Relaxed surfaces of Ni4Pt4In4Cu3Sn4 (Amm2)

Miller indices refer to the conventional cell with roughly a = 5.3 Å, b = 8.2 Å, c = 14.3 Å. A slab's termination, or an adsorbate's site, needn't be the most stable one. Unless it was free, the lattice is the bulk crystal's, which may come from another functional.

A (001) slab (6 Cu, 8 In, 8 Ni, 8 Pt and 8 Sn atoms), relaxed in r2SCAN with the first 19 atoms held:
38
Lattice="5.4291 0 0 0 8.2923 0 0 0 27.4539" pbc="T T F"
In 0 0 5.915
In 0 4.146 5.96
Cu 2.715 0 6.186
Pt 1.347 2.035 7.385
Pt 4.083 2.035 7.385
Pt 1.347 6.257 7.385
Pt 4.083 6.257 7.385
Sn 2.715 4.146 8.513
Cu 0 0 8.636
Cu 0 4.146 8.609
Sn 2.715 0 8.729
In 0 2.101 10.158
In 0 6.191 10.158
Ni 1.365 0 10.877
Ni 4.064 0 10.877
Ni 1.469 4.146 10.887
Ni 3.96 4.146 10.887
Sn 2.715 1.919 11.933
Sn 2.715 6.374 11.933
In 0 4.146 13.014
In 0 0 13.071
Cu 2.715 4.146 13.202
Pt 1.344 2.102 14.467
Pt 4.086 2.102 14.467
Pt 1.344 6.191 14.467
Pt 4.086 6.191 14.467
Sn 2.715 0 15.579
Cu 0 0 15.698
Cu 0 4.146 15.732
Sn 2.715 4.146 15.816
In 0 2.067 17.325
In 0 6.225 17.325
Ni 1.457 0 17.835
Ni 3.972 0 17.835
Ni 1.41 4.146 17.967
Ni 4.019 4.146 17.967
Sn 2.715 2.063 18.661
Sn 2.715 6.23 18.661

A (001) slab with H added as an adsorbate (12 Cu, 1 H, 16 In, 16 Ni, 16 Pt and 16 Sn atoms), relaxed in r2SCAN with the first 38 atoms held:
77
Lattice="5.4291 8.2923 0 -5.4291 8.2923 0 0 0 27.4539" pbc="T T F"
In 0 0 5.915
In 0 8.292 5.915
In 0 4.146 5.96
In 0 12.439 5.96
Cu -2.715 8.292 6.186
Cu 2.715 8.292 6.186
Pt -4.083 6.257 7.385
Pt -1.347 6.257 7.385
Pt 1.347 6.257 7.385
Pt 4.083 6.257 7.385
Pt -4.083 10.327 7.385
Pt -1.347 10.327 7.385
Pt 1.347 10.327 7.385
Pt 4.083 10.327 7.385
Sn -2.715 4.146 8.513
Sn 2.715 4.146 8.513
Cu 0 0 8.636
Cu 0 4.146 8.609
Cu 0 8.292 8.636
Cu 0 12.439 8.609
Sn -2.715 8.292 8.729
Sn 2.715 8.292 8.729
In 0 2.101 10.158
In 0 6.191 10.158
In 0 10.393 10.158
In 0 14.484 10.158
Ni -1.469 4.146 10.887
Ni 1.469 4.146 10.887
Ni -4.064 8.292 10.877
Ni -1.365 8.292 10.877
Ni 1.365 8.292 10.877
Ni 4.064 8.292 10.877
Ni -1.469 12.439 10.887
Ni 1.469 12.439 10.887
Sn -2.715 6.374 11.933
Sn 2.715 6.374 11.933
Sn -2.715 10.211 11.933
Sn 2.715 10.211 11.933
In 0 4.146 13.003
In 0 12.439 13.024
In 0 8.306 13.074
In 0 16.571 13.074
Cu -2.71 4.146 13.211
Cu 2.71 4.146 13.211
Pt -1.344 2.089 14.46
Pt 1.344 2.089 14.46
Pt -1.344 6.203 14.46
Pt 1.344 6.203 14.46
Pt -1.347 10.412 14.477
Pt 1.347 10.412 14.477
Pt -1.347 14.465 14.477
Pt 1.347 14.465 14.477
Sn -2.715 8.292 15.579
Sn 2.715 8.292 15.579
Cu 0 4.146 15.683
Cu 0 8.373 15.69
Cu 0 16.504 15.69
Sn -2.689 4.146 15.842
Sn 2.689 4.146 15.842
Cu 0 12.439 15.764
In 0 2.034 17.203
In 0 6.258 17.203
In 0 10.387 17.386
In 0 14.49 17.386
Ni -3.978 8.285 17.842
Ni -1.451 8.3 17.842
Ni 1.451 8.3 17.842
Ni 3.978 8.285 17.842
Ni -1.475 12.439 17.995
Ni 1.475 12.439 17.995
Ni -1.323 4.146 18.066
Ni 1.323 4.146 18.066
Sn -2.678 6.242 18.673
Sn 2.678 6.242 18.673
Sn -2.751 10.342 18.673
Sn 2.751 10.342 18.673
H 0 4.146 19.004

A (001) slab with H added as an adsorbate (12 Cu, 1 H, 16 In, 16 Ni, 16 Pt and 16 Sn atoms), relaxed in r2SCAN with the first 38 atoms held:
77
Lattice="5.4291 8.2923 0 -5.4291 8.2923 0 0 0 27.4539" pbc="T T F"
Sn -2.715 6.228 6.292
Sn 2.715 6.228 6.292
Sn -2.715 10.356 6.292
Sn 2.715 10.356 6.292
Ni -1.411 4.146 6.993
Ni 1.411 4.146 6.993
Ni -1.411 12.439 6.993
Ni 1.411 12.439 6.993
Ni -3.974 8.292 7.114
Ni -1.455 8.292 7.114
Ni 1.455 8.292 7.114
Ni 3.974 8.292 7.114
In 0 2.068 7.631
In 0 6.224 7.631
In 0 10.36 7.631
In 0 14.517 7.631
Sn -2.715 4.146 9.144
Sn 2.715 4.146 9.144
Cu 0 4.146 9.228
Cu 0 12.439 9.228
Cu 0 0 9.255
Cu 0 8.292 9.255
Sn -2.715 8.292 9.364
Sn 2.715 8.292 9.364
Pt -1.349 2.088 10.491
Pt 1.349 2.088 10.491
Pt -1.349 6.204 10.491
Pt 1.349 6.204 10.491
Pt -1.349 10.38 10.491
Pt 1.349 10.38 10.491
Pt -1.349 14.497 10.491
Pt 1.349 14.497 10.491
Cu -2.715 4.146 11.754
Cu 2.715 4.146 11.754
In 0 0 11.886
In 0 4.146 11.933
In 0 8.292 11.886
In 0 12.439 11.933
Sn -2.715 6.357 13.047
Sn 2.715 6.352 13.044
Sn -2.715 10.228 13.042
Sn 2.715 10.227 13.04
Ni 1.477 4.142 14.074
Ni -1.478 4.151 14.075
Ni -4.055 8.294 14.066
Ni -1.375 8.294 14.066
Ni 1.368 8.286 14.058
Ni 4.061 8.286 14.058
Ni -1.477 12.435 14.074
Ni 1.478 12.443 14.075
In -0.012 2.106 14.788
In -0.002 6.187 14.834
In 0.012 10.398 14.788
In 0.002 14.479 14.834
Sn -2.715 8.307 16.237
Sn 2.715 8.29 16.205
Cu -5.392 8.317 16.318
Cu -0.037 8.317 16.318
Cu 0.018 4.125 16.367
Sn 2.715 4.146 16.433
Cu -0.018 12.417 16.367
Sn 2.715 12.437 16.443
Pt 1.348 6.258 17.534
Pt 4.081 6.258 17.534
Pt 1.341 10.315 17.536
Pt 4.088 10.315 17.536
Pt -4.084 6.251 17.583
Pt -1.345 6.251 17.583
Pt 1.327 2.059 17.758
Pt -1.327 10.351 17.758
Cu 2.715 8.288 18.746
Cu -2.715 8.179 18.799
H -2.715 10.393 18.826
In -0.07 4.184 19.016
In 0.039 8.243 19.041
In 5.39 8.243 19.041
In 0.07 12.476 19.016

A (001) slab with H added as an adsorbate (12 Cu, 1 H, 16 In, 16 Ni, 16 Pt and 16 Sn atoms), relaxed in r2SCAN with the first 38 atoms held:
77
Lattice="5.4291 8.2923 0 -5.4291 8.2923 0 0 0 27.4539" pbc="T T F"
Sn -2.715 6.228 6.292
Sn 2.715 6.228 6.292
Sn -2.715 10.356 6.292
Sn 2.715 10.356 6.292
Ni -1.411 4.146 6.993
Ni 1.411 4.146 6.993
Ni -1.411 12.439 6.993
Ni 1.411 12.439 6.993
Ni -3.974 8.292 7.114
Ni -1.455 8.292 7.114
Ni 1.455 8.292 7.114
Ni 3.974 8.292 7.114
In 0 2.068 7.631
In 0 6.224 7.631
In 0 10.36 7.631
In 0 14.517 7.631
Sn -2.715 4.146 9.144
Sn 2.715 4.146 9.144
Cu 0 4.146 9.228
Cu 0 12.439 9.228
Cu 0 0 9.255
Cu 0 8.292 9.255
Sn -2.715 8.292 9.364
Sn 2.715 8.292 9.364
Pt -1.349 2.088 10.491
Pt 1.349 2.088 10.491
Pt -1.349 6.204 10.491
Pt 1.349 6.204 10.491
Pt -1.349 10.38 10.491
Pt 1.349 10.38 10.491
Pt -1.349 14.497 10.491
Pt 1.349 14.497 10.491
Cu -2.715 4.146 11.754
Cu 2.715 4.146 11.754
In 0 0 11.886
In 0 4.146 11.933
In 0 8.292 11.886
In 0 12.439 11.933
Sn -2.714 6.359 13.033
Sn 2.714 6.359 13.033
Sn -2.716 10.226 13.033
Sn 2.716 10.226 13.033
Ni -1.476 4.146 14.094
Ni 1.476 4.146 14.094
Ni -4.056 8.294 14.058
Ni -1.374 8.291 14.058
Ni 1.374 8.291 14.058
Ni 4.056 8.294 14.058
Ni -1.48 12.439 14.075
Ni 1.48 12.439 14.075
In 0 2.105 14.786
In 0 6.187 14.786
In 0 10.4 14.78
In 0 14.477 14.78
Sn -2.715 8.292 16.215
Sn 2.715 8.292 16.215
Cu 0 8.302 16.296
Cu 0 12.439 16.346
Cu 0 16.575 16.296
Cu 0 4.146 16.375
Sn -2.705 12.439 16.461
Sn 2.705 12.439 16.461
Pt -1.348 6.257 17.541
Pt 1.348 6.257 17.541
Pt -4.081 10.328 17.541
Pt 4.081 10.328 17.541
Pt -4.087 6.259 17.56
Pt 4.087 6.259 17.56
Pt -1.342 10.326 17.56
Pt 1.342 10.326 17.56
Cu -2.715 8.292 18.752
Cu 2.715 8.292 18.752
In 0 4.146 18.933
In 0 0.015 19.016
In 0 8.278 19.016
In 0 12.439 19.004
H 0 4.146 20.649

A (001) slab with CH3 added as an adsorbate (1 C, 12 Cu, 3 H, 16 In, 16 Ni, 16 Pt and 16 Sn atoms), relaxed in r2SCAN with the first 38 atoms held:
80
Lattice="5.4291 8.2923 0 -5.4291 8.2923 0 0 0 27.4539" pbc="T T F"
Sn -2.715 6.228 6.292
Sn 2.715 6.228 6.292
Sn -2.715 10.356 6.292
Sn 2.715 10.356 6.292
Ni -1.411 4.146 6.993
Ni 1.411 4.146 6.993
Ni -1.411 12.439 6.993
Ni 1.411 12.439 6.993
Ni -3.974 8.292 7.114
Ni -1.455 8.292 7.114
Ni 1.455 8.292 7.114
Ni 3.974 8.292 7.114
In 0 2.068 7.631
In 0 6.224 7.631
In 0 10.36 7.631
In 0 14.517 7.631
Sn -2.715 4.146 9.144
Sn 2.715 4.146 9.144
Cu 0 4.146 9.228
Cu 0 12.439 9.228
Cu 0 0 9.255
Cu 0 8.292 9.255
Sn -2.715 8.292 9.364
Sn 2.715 8.292 9.364
Pt -1.349 2.088 10.491
Pt 1.349 2.088 10.491
Pt -1.349 6.204 10.491
Pt 1.349 6.204 10.491
Pt -1.349 10.38 10.491
Pt 1.349 10.38 10.491
Pt -1.349 14.497 10.491
Pt 1.349 14.497 10.491
Cu -2.715 4.146 11.754
Cu 2.715 4.146 11.754
In 0 0 11.886
In 0 4.146 11.933
In 0 8.292 11.886
In 0 12.439 11.933
Sn -2.713 6.359 13.033
Sn 2.713 6.359 13.033
Sn -2.716 10.226 13.033
Sn 2.717 10.226 13.033
Ni -1.475 4.146 14.093
Ni 1.475 4.146 14.093
Ni -4.056 8.293 14.058
Ni -1.373 8.292 14.058
Ni 1.373 8.292 14.058
Ni 4.057 8.293 14.058
Ni -1.481 12.439 14.074
Ni 1.481 12.439 14.075
In 0 2.104 14.788
In 0 6.188 14.788
In 0 10.401 14.779
In 0 14.477 14.779
Sn -2.713 8.29 16.213
Sn 2.716 8.295 16.213
Cu 0.001 8.303 16.296
Cu 0.002 12.439 16.346
Cu 0.001 16.574 16.296
Cu -0.001 4.146 16.377
Sn -2.706 12.439 16.461
Sn 2.708 12.439 16.462
Pt -1.346 6.258 17.541
Pt 1.349 6.259 17.538
Pt -4.08 10.326 17.538
Pt 4.083 10.327 17.541
Pt -4.086 6.258 17.56
Pt 4.089 6.258 17.558
Pt -1.34 10.327 17.558
Pt 1.344 10.327 17.56
Cu -2.713 8.294 18.749
Cu 2.716 8.29 18.749
In 0.011 4.146 18.942
In 0.002 0.013 19.015
In 0.002 8.28 19.015
In -0.002 12.439 19.004
C 0.048 4.146 21.097
H 1.086 4.146 21.424
H -0.456 3.254 21.463
H -0.456 5.039 21.463

A (001) slab with CH3 added as an adsorbate (1 C, 12 Cu, 3 H, 16 In, 16 Ni, 16 Pt and 16 Sn atoms), relaxed in r2SCAN with the first 38 atoms held:
80
Lattice="5.4291 8.2923 0 -5.4291 8.2923 0 0 0 27.4539" pbc="T T F"
In 0 0 5.915
In 0 8.292 5.915
In 0 4.146 5.96
In 0 12.439 5.96
Cu -2.715 8.292 6.186
Cu 2.715 8.292 6.186
Pt -4.083 6.257 7.385
Pt -1.347 6.257 7.385
Pt 1.347 6.257 7.385
Pt 4.083 6.257 7.385
Pt -4.083 10.327 7.385
Pt -1.347 10.327 7.385
Pt 1.347 10.327 7.385
Pt 4.083 10.327 7.385
Sn -2.715 4.146 8.513
Sn 2.715 4.146 8.513
Cu 0 0 8.636
Cu 0 4.146 8.609
Cu 0 8.292 8.636
Cu 0 12.439 8.609
Sn -2.715 8.292 8.729
Sn 2.715 8.292 8.729
In 0 2.101 10.158
In 0 6.191 10.158
In 0 10.393 10.158
In 0 14.484 10.158
Ni -1.469 4.146 10.887
Ni 1.469 4.146 10.887
Ni -4.064 8.292 10.877
Ni -1.365 8.292 10.877
Ni 1.365 8.292 10.877
Ni 4.064 8.292 10.877
Ni -1.469 12.439 10.887
Ni 1.469 12.439 10.887
Sn -2.715 6.374 11.933
Sn 2.715 6.374 11.933
Sn -2.715 10.211 11.933
Sn 2.715 10.211 11.933
In -0.004 4.152 13.021
In 0.004 12.444 13.021
In -5.421 8.293 13.077
In -0.008 8.293 13.077
Cu -2.715 12.437 13.2
Cu 2.715 12.437 13.194
Pt -1.341 2.1 14.47
Pt 1.341 2.108 14.471
Pt -1.344 6.191 14.482
Pt 1.343 6.194 14.461
Pt -1.341 10.4 14.471
Pt 1.341 10.392 14.47
Pt -1.343 14.487 14.461
Pt 1.344 14.483 14.482
Sn -2.715 8.299 15.569
Sn 2.715 8.291 15.573
Cu 0.002 4.182 15.743
Cu 0 8.256 15.708
Cu -0.002 12.474 15.743
Cu 0 16.548 15.708
Sn -2.715 4.145 15.807
Sn 2.715 4.155 15.813
In -0.001 2.067 17.285
In 0.001 10.36 17.285
In -0.054 6.226 17.411
In 0.054 14.519 17.411
Ni -3.955 8.307 17.829
Ni -1.474 8.307 17.829
Ni 1.458 8.292 17.835
Ni 3.971 8.292 17.835
Ni -1.428 4.133 17.959
Ni 1.41 4.145 17.968
Ni -1.41 12.437 17.968
Ni 1.428 12.425 17.959
Sn 2.715 6.228 18.639
Sn -2.715 10.352 18.668
Sn 2.715 10.357 18.67
Sn -2.715 6.236 18.89
C -2.715 6.329 21.067
H -3.603 6.865 21.397
H -1.826 6.865 21.397
H -2.715 5.322 21.48

A (011) slab (6 Cu, 8 In, 8 Ni, 8 Pt and 8 Sn atoms), relaxed in r2SCAN with the first 19 atoms held:
38
Lattice="5.4291 0 0 0 8.2229 0 0 0 27.9244" pbc="T T F"
Cu 0 0.021 10.998
Sn 2.715 4.406 11.017
Sn 2.715 8.146 11.055
Pt 1.349 2.136 12.147
Pt 4.08 2.136 12.147
Ni 1.365 6.285 12.142
Ni 4.064 6.285 12.142
In 0 4.393 13.247
In 0 7.966 13.593
Sn 2.715 6.341 14.331
Cu 0 2.13 14.568
Sn 2.715 2.141 14.561
Ni 1.469 0.144 15.727
Ni 3.96 0.144 15.727
Pt 1.349 4.241 15.753
Pt 4.08 4.241 15.753
In 0 6.524 16.803
Cu 2.715 6.37 16.894
In 0 1.805 17.126
Sn 2.715 2.053 7.206
Cu 0 6.201 7.572
Sn 2.715 6.193 7.592
Pt 1.334 0.063 8.609
Pt 4.095 0.063 8.609
Ni 1.474 4.183 8.571
Ni 3.955 4.183 8.571
In 0 2.332 9.547
Cu 2.715 2.194 9.77
In 0 5.763 10.032
Cu 0 4.185 18.074
Sn 2.715 0.384 18.285
Sn 2.715 4.042 18.259
Pt 1.363 6.261 19.226
Pt 4.066 6.261 19.226
Ni 1.271 2.276 19.333
Ni 4.158 2.276 19.333
In 0 0.184 20.137
In 0 4.243 20.671

A (011) slab (6 Cu, 8 In, 8 Ni, 8 Pt and 8 Sn atoms), relaxed in r2SCAN with the first 19 atoms held:
38
Lattice="5.4291 0 0 0 8.2229 0 0 0 27.9244" pbc="T T F"
Sn 2.715 2.053 5.956
Cu 0 6.201 6.322
Sn 2.715 6.193 6.342
Ni 1.474 4.183 7.321
Ni 3.955 4.183 7.321
Pt 1.334 0.063 7.359
Pt 4.095 0.063 7.359
In 0 2.332 8.297
Cu 2.715 2.194 8.52
In 0 5.763 8.782
Cu 0 0.021 9.748
Sn 2.715 4.406 9.767
Sn 2.715 8.146 9.805
Pt 1.349 2.136 10.897
Pt 4.08 2.136 10.897
Ni 1.365 6.285 10.892
Ni 4.064 6.285 10.892
In 0 4.393 11.997
In 0 7.966 12.343
Sn 2.715 6.342 13.079
Cu 0 2.124 13.306
Sn 2.715 2.113 13.295
Ni 1.475 0.148 14.502
Ni 3.954 0.148 14.502
Pt 1.363 4.207 14.489
Pt 4.066 4.207 14.489
In 0 6.488 15.444
Cu 2.715 6.368 15.628
In 0 1.804 15.852
Cu 0 4.185 16.801
Sn 2.715 0.383 17.027
Sn 2.715 4.035 16.999
Pt 1.358 6.26 17.927
Pt 4.072 6.26 17.927
Ni 1.267 2.274 18.07
Ni 4.162 2.274 18.07
In 0 0.175 18.854
In 0 4.252 19.397

A (011) slab (6 Cu, 8 In, 8 Ni, 8 Pt and 8 Sn atoms), relaxed in r2SCAN with the first 19 atoms held:
38
Lattice="5.4291 0 0 0 8.2229 0 0 0 27.9244" pbc="T T F"
In 0 4.243 6.003
In 0 0.184 6.538
Ni 1.271 2.276 7.341
Ni 4.158 2.276 7.341
Pt 1.363 6.261 7.448
Pt 4.066 6.261 7.448
Sn 2.715 0.384 8.389
Sn 2.715 4.042 8.416
Cu 0 4.185 8.601
In 0 1.805 9.549
Cu 2.715 6.37 9.781
In 0 6.524 9.871
Ni 1.469 0.144 10.947
Ni 3.96 0.144 10.947
Pt 1.349 4.241 10.921
Pt 4.08 4.241 10.921
Cu 0 2.13 12.107
Sn 2.715 2.141 12.113
Sn 2.715 6.341 12.343
In 0 7.966 13.078
In 0 4.397 13.419
Pt 1.337 2.131 14.531
Pt 4.092 2.131 14.531
Ni 1.377 6.289 14.52
Ni 4.052 6.289 14.52
Sn 2.715 4.394 15.642
Sn 2.715 8.152 15.645
Cu 0 0.016 15.683
In 0 5.748 16.622
Cu 2.715 2.2 16.911
In 0 2.328 17.135
Pt 1.333 0.067 18.079
Pt 4.096 0.067 18.079
Ni 1.474 4.184 18.099
Ni 3.955 4.184 18.099
Cu 0 6.197 19.084
Sn 2.715 6.19 19.079
Sn 2.715 2.062 19.475

A (011) slab with H added as an adsorbate (12 Cu, 1 H, 16 In, 16 Ni, 16 Pt and 16 Sn atoms), relaxed in r2SCAN with the first 38 atoms held:
77
Lattice="5.4291 8.2229 0 -5.4291 8.2229 0 0 0 27.9244" pbc="T T F"
In 0 4.243 6.003
In 0 12.466 6.003
In 0 0.184 6.538
In 0 8.406 6.538
Ni -1.271 2.276 7.341
Ni 1.271 2.276 7.341
Ni -1.271 10.499 7.341
Ni 1.271 10.499 7.341
Pt -4.066 6.261 7.448
Pt -1.363 6.261 7.448
Pt 1.363 6.261 7.448
Pt 4.066 6.261 7.448
Sn -2.715 8.606 8.389
Sn 2.715 8.606 8.389
Sn -2.715 12.265 8.416
Sn 2.715 12.265 8.416
Cu 0 4.185 8.601
Cu 0 12.408 8.601
In 0 1.805 9.549
In 0 10.028 9.549
Cu -2.715 6.37 9.781
Cu 2.715 6.37 9.781
In 0 6.524 9.871
In 0 14.747 9.871
Pt -1.349 4.241 10.921
Pt 1.349 4.241 10.921
Ni -3.96 8.367 10.947
Ni -1.469 8.367 10.947
Ni 1.469 8.367 10.947
Ni 3.96 8.367 10.947
Pt -1.349 12.464 10.921
Pt 1.349 12.464 10.921
Cu 0 2.13 12.107
Sn -2.715 10.364 12.113
Cu 0 10.353 12.107
Sn 2.715 10.364 12.113
Sn -2.715 6.341 12.343
Sn 2.715 6.341 12.343
In 0 7.965 13.071
In 0 16.185 13.076
In 0 4.398 13.415
In 0 12.621 13.417
Pt -1.341 2.124 14.523
Pt 1.341 2.124 14.523
Ni -4.046 6.284 14.529
Ni -1.379 6.294 14.515
Ni 1.379 6.294 14.515
Ni 4.046 6.284 14.529
Pt -1.339 10.364 14.541
Pt 1.339 10.364 14.541
Sn -2.691 4.391 15.641
Sn 2.691 4.391 15.641
Sn -2.711 8.155 15.646
Sn 2.711 8.155 15.646
Cu 0 8.27 15.667
Cu 0 16.425 15.677
In 0 5.798 16.614
In 0 13.924 16.614
Cu -2.725 10.427 16.923
Cu 2.725 10.427 16.923
In 0 2.313 17.063
In 0 10.549 17.162
Pt -4.1 8.303 18.078
Pt -1.332 8.272 18.096
Pt 1.332 8.272 18.096
Pt 4.1 8.303 18.078
Ni -1.535 12.396 18.082
Ni 1.535 12.396 18.082
Ni -1.372 4.165 18.226
Ni 1.372 4.165 18.226
Sn -2.737 6.196 19.051
Cu 0 6.197 19.119
Sn 2.737 6.196 19.051
Cu 0 14.43 19.066
H 0 4.35 19.17
Sn -2.726 10.266 19.486
Sn 2.726 10.266 19.486

A (011) slab with H added as an adsorbate (12 Cu, 1 H, 16 In, 16 Ni, 16 Pt and 16 Sn atoms), relaxed in r2SCAN with the first 38 atoms held:
77
Lattice="5.4291 8.2229 0 -5.4291 8.2229 0 0 0 27.9244" pbc="T T F"
Sn -2.715 10.276 5.956
Sn 2.715 10.276 5.956
Sn -2.715 6.193 6.342
Cu 0 6.201 6.322
Sn 2.715 6.193 6.342
Cu 0 14.424 6.322
Ni -1.474 4.183 7.321
Ni 1.474 4.183 7.321
Ni -1.474 12.406 7.321
Ni 1.474 12.406 7.321
Pt -4.095 8.286 7.359
Pt -1.334 8.286 7.359
Pt 1.334 8.286 7.359
Pt 4.095 8.286 7.359
In 0 2.332 8.297
In 0 10.555 8.297
Cu -2.715 10.417 8.52
Cu 2.715 10.417 8.52
In 0 5.763 8.782
In 0 13.986 8.782
Cu 0 0.021 9.748
Cu 0 8.244 9.748
Sn -2.715 4.406 9.767
Sn 2.715 4.406 9.767
Sn -2.715 8.146 9.805
Sn 2.715 8.146 9.805
Pt -1.349 2.136 10.897
Pt 1.349 2.136 10.897
Ni -4.064 6.285 10.892
Ni -1.365 6.285 10.892
Ni 1.365 6.285 10.892
Ni 4.064 6.285 10.892
Pt -1.349 10.359 10.897
Pt 1.349 10.359 10.897
In 0 4.393 11.997
In 0 12.616 11.997
In 0 7.966 12.343
In 0 16.189 12.343
Sn -2.715 6.348 13.1
Sn 2.714 6.337 13.076
Cu -0.006 2.128 13.294
Sn -2.714 10.335 13.298
Sn 2.715 10.343 13.306
Cu 0.008 10.352 13.298
Pt -1.365 4.229 14.489
Pt 1.359 4.205 14.49
Ni -3.954 8.359 14.488
Ni -1.476 8.357 14.486
Ni 1.474 8.364 14.501
Ni 3.957 8.363 14.501
Pt -1.36 12.433 14.486
Pt 1.364 12.457 14.487
In -0.02 6.49 15.483
In 0.024 14.718 15.495
Cu 2.718 6.362 15.607
Cu -2.709 6.364 15.706
In 0.006 1.815 15.834
In -0.011 10.028 15.839
Cu -0.019 4.188 16.817
Cu 0.011 12.406 16.811
Sn -2.719 8.643 16.949
Sn 2.713 8.593 17.018
Sn 2.711 12.231 16.995
Sn -2.717 12.261 16.982
Pt 1.347 6.269 17.888
Pt 4.074 6.266 17.896
Ni -1.26 2.246 18.042
Ni 1.256 10.466 18.043
Ni 1.278 2.265 18.057
Ni -1.283 10.488 18.058
Pt 1.346 14.398 18.138
Pt -1.351 6.164 18.161
In 0.019 0.168 18.862
In -0.028 8.388 18.861
H -2.724 6.312 19.233
In 0.083 4.183 19.433
In -0.076 12.41 19.427

A (011) slab with H added as an adsorbate (12 Cu, 1 H, 16 In, 16 Ni, 16 Pt and 16 Sn atoms), relaxed in r2SCAN with the first 38 atoms held:
77
Lattice="5.4291 8.2229 0 -5.4291 8.2229 0 0 0 27.9244" pbc="T T F"
Sn -2.715 10.276 5.956
Sn 2.715 10.276 5.956
Sn -2.715 6.193 6.342
Cu 0 6.201 6.322
Sn 2.715 6.193 6.342
Cu 0 14.424 6.322
Ni -1.474 4.183 7.321
Ni 1.474 4.183 7.321
Ni -1.474 12.406 7.321
Ni 1.474 12.406 7.321
Pt -4.095 8.286 7.359
Pt -1.334 8.286 7.359
Pt 1.334 8.286 7.359
Pt 4.095 8.286 7.359
In 0 2.332 8.297
In 0 10.555 8.297
Cu -2.715 10.417 8.52
Cu 2.715 10.417 8.52
In 0 5.763 8.782
In 0 13.986 8.782
Cu 0 0.021 9.748
Cu 0 8.244 9.748
Sn -2.715 4.406 9.767
Sn 2.715 4.406 9.767
Sn -2.715 8.146 9.805
Sn 2.715 8.146 9.805
Pt -1.349 2.136 10.897
Pt 1.349 2.136 10.897
Ni -4.064 6.285 10.892
Ni -1.365 6.285 10.892
Ni 1.365 6.285 10.892
Ni 4.064 6.285 10.892
Pt -1.349 10.359 10.897
Pt 1.349 10.359 10.897
In 0 4.393 11.997
In 0 12.616 11.997
In 0 7.966 12.343
In 0 16.189 12.343
Sn -2.714 6.335 13.077
Sn 2.715 6.353 13.081
Cu 0.004 2.124 13.32
Sn -2.713 10.337 13.291
Cu 0 10.347 13.321
Sn 2.717 10.337 13.299
Pt -1.359 4.197 14.498
Pt 1.364 4.221 14.473
Ni -3.954 8.359 14.481
Ni -1.472 8.359 14.482
Ni 1.464 8.392 14.512
Ni 3.968 8.392 14.513
Pt -1.36 12.443 14.471
Pt 1.363 12.419 14.499
In 0.001 6.488 15.447
In 0.004 14.71 15.446
Cu -2.712 6.317 15.613
Cu 2.717 6.423 15.62
In 0.058 1.801 15.883
In -0.054 10.022 15.885
Cu 0.021 4.181 16.809
Cu -0.014 12.404 16.807
Sn -2.713 8.567 16.946
Sn -2.711 12.31 16.946
Sn 2.717 8.644 17.04
Sn 2.718 12.235 17.011
Pt -4.068 6.251 17.922
Pt -1.357 6.251 17.921
Pt 1.361 6.29 17.921
Pt 4.073 6.29 17.921
Ni -1.206 2.284 18.077
Ni 1.214 10.508 18.077
Ni 1.397 2.299 18.186
Ni -1.392 10.52 18.187
In 0.044 0.187 18.861
In -0.038 8.409 18.862
H -2.712 10.501 19.13
In 0.019 4.277 19.407
In -0.019 12.499 19.404

A (011) slab with CH3 added as an adsorbate (1 C, 12 Cu, 3 H, 16 In, 16 Ni, 16 Pt and 16 Sn atoms), relaxed in r2SCAN with the first 38 atoms held:
80
Lattice="5.4291 8.2229 0 -5.4291 8.2229 0 0 0 27.9244" pbc="T T F"
Sn -2.715 10.276 5.956
Sn 2.715 10.276 5.956
Sn -2.715 6.193 6.342
Cu 0 6.201 6.322
Sn 2.715 6.193 6.342
Cu 0 14.424 6.322
Ni -1.474 4.183 7.321
Ni 1.474 4.183 7.321
Ni -1.474 12.406 7.321
Ni 1.474 12.406 7.321
Pt -4.095 8.286 7.359
Pt -1.334 8.286 7.359
Pt 1.334 8.286 7.359
Pt 4.095 8.286 7.359
In 0 2.332 8.297
In 0 10.555 8.297
Cu -2.715 10.417 8.52
Cu 2.715 10.417 8.52
In 0 5.763 8.782
In 0 13.986 8.782
Cu 0 0.021 9.748
Cu 0 8.244 9.748
Sn -2.715 4.406 9.767
Sn 2.715 4.406 9.767
Sn -2.715 8.146 9.805
Sn 2.715 8.146 9.805
Pt -1.349 2.136 10.897
Pt 1.349 2.136 10.897
Ni -4.064 6.285 10.892
Ni -1.365 6.285 10.892
Ni 1.365 6.285 10.892
Ni 4.064 6.285 10.892
Pt -1.349 10.359 10.897
Pt 1.349 10.359 10.897
In 0 4.393 11.997
In 0 12.616 11.997
In 0 7.966 12.343
In 0 16.189 12.343
Sn -2.705 6.327 13.077
Sn 2.705 6.328 13.077
Cu 0.001 2.128 13.276
Sn -2.717 10.345 13.299
Cu 0 10.348 13.302
Sn 2.718 10.345 13.299
Pt -1.355 4.193 14.548
Pt 1.357 4.194 14.547
Ni -3.952 8.375 14.489
Ni -1.473 8.371 14.502
Ni 1.475 8.372 14.501
Ni 3.953 8.375 14.49
Pt -1.36 12.441 14.482
Pt 1.362 12.44 14.482
In 0.001 6.478 15.439
In 0.001 14.721 15.438
Cu -2.72 6.375 15.616
Cu 2.723 6.377 15.615
In 0.001 1.838 15.818
In 0.001 10.035 15.849
Cu 0.001 12.419 16.802
Cu 0.001 4.199 16.922
Sn -2.717 8.615 17.018
Sn 2.721 8.617 17.019
Sn -2.713 12.277 17.015
Sn 2.716 12.276 17.017
Pt -4.072 6.274 17.92
Pt -1.359 6.29 17.913
Pt 1.362 6.292 17.911
Pt 4.075 6.275 17.92
Ni -1.264 2.271 18.034
Ni 1.269 2.27 18.032
Ni -1.267 10.511 18.067
Ni 1.268 10.511 18.067
In 0.002 0.198 18.87
In 0 8.413 18.856
In 0 12.49 19.405
In 0.01 4.264 19.463
C 0.029 4.542 21.604
H -0.942 4.925 21.917
H 0.802 5.266 21.858
H 0.228 3.598 22.106
